Relaxed crystal structures

Ti2O (P-3m1), relaxed in optB86b-vdW:
{"group": "P-3m1", "cell": {"a": 2.956, "c": 4.776}, "sites": [["O", "1a", 0, 0, 0], ["Ti", "2d", "1/3", "2/3", 0.2667]]}

TiCl2 (P-3m1), relaxed in optB86b-vdW:
{"group": "P-3m1", "cell": {"a": 3.252, "c": 6.283}, "sites": [["Ti", "1a", 0, 0, 0], ["Cl", "2d", "1/3", "2/3", 0.2544]]}

TiAg2 (P-3m1), relaxed in optB86b-vdW:
{"group": "P-3m1", "cell": {"a": 2.864, "c": 7.159}, "sites": [["Ti", "1a", 0, 0, 0], ["Ag", "2d", "1/3", "2/3", 0.33]]}

TiCu2 (P6/mmm), relaxed in optB86b-vdW:
{"group": "P6/mmm", "cell": {"a": 4.231, "c": 2.527}, "sites": [["Ti", "1a", 0, 0, 0], ["Cu", "2d", "1/3", "2/3", 0.5]]}

TiHg2 (P-3m1), relaxed in optB86b-vdW:
{"group": "P-3m1", "cell": {"a": 4.697, "c": 3.068}, "sites": [["Ti", "1a", 0, 0, 0], ["Hg", "2d", "1/3", "2/3", 0.4067]]}

Sc2Ti (P6/mmm), relaxed in optB86b-vdW:
{"group": "P6/mmm", "cell": {"a": 4.855, "c": 3.04}, "sites": [["Sc", "2c", "1/3", "2/3", 0], ["Ti", "1b", 0, 0, 0.5]]}

TiIn2 (P6/mmm), relaxed in optB86b-vdW:
{"group": "P6/mmm", "cell": {"a": 4.897, "c": 2.995}, "sites": [["Ti", "1a", 0, 0, 0], ["In", "2d", "1/3", "2/3", 0.5]]}

TiHg2 (P6/mmm), relaxed in r2SCAN+rVV10:
{"group": "P6/mmm", "cell": {"a": 4.739, "c": 3.052}, "sites": [["Ti", "1a", 0, 0, 0], ["Hg", "2d", "1/3", "2/3", 0.5]]}
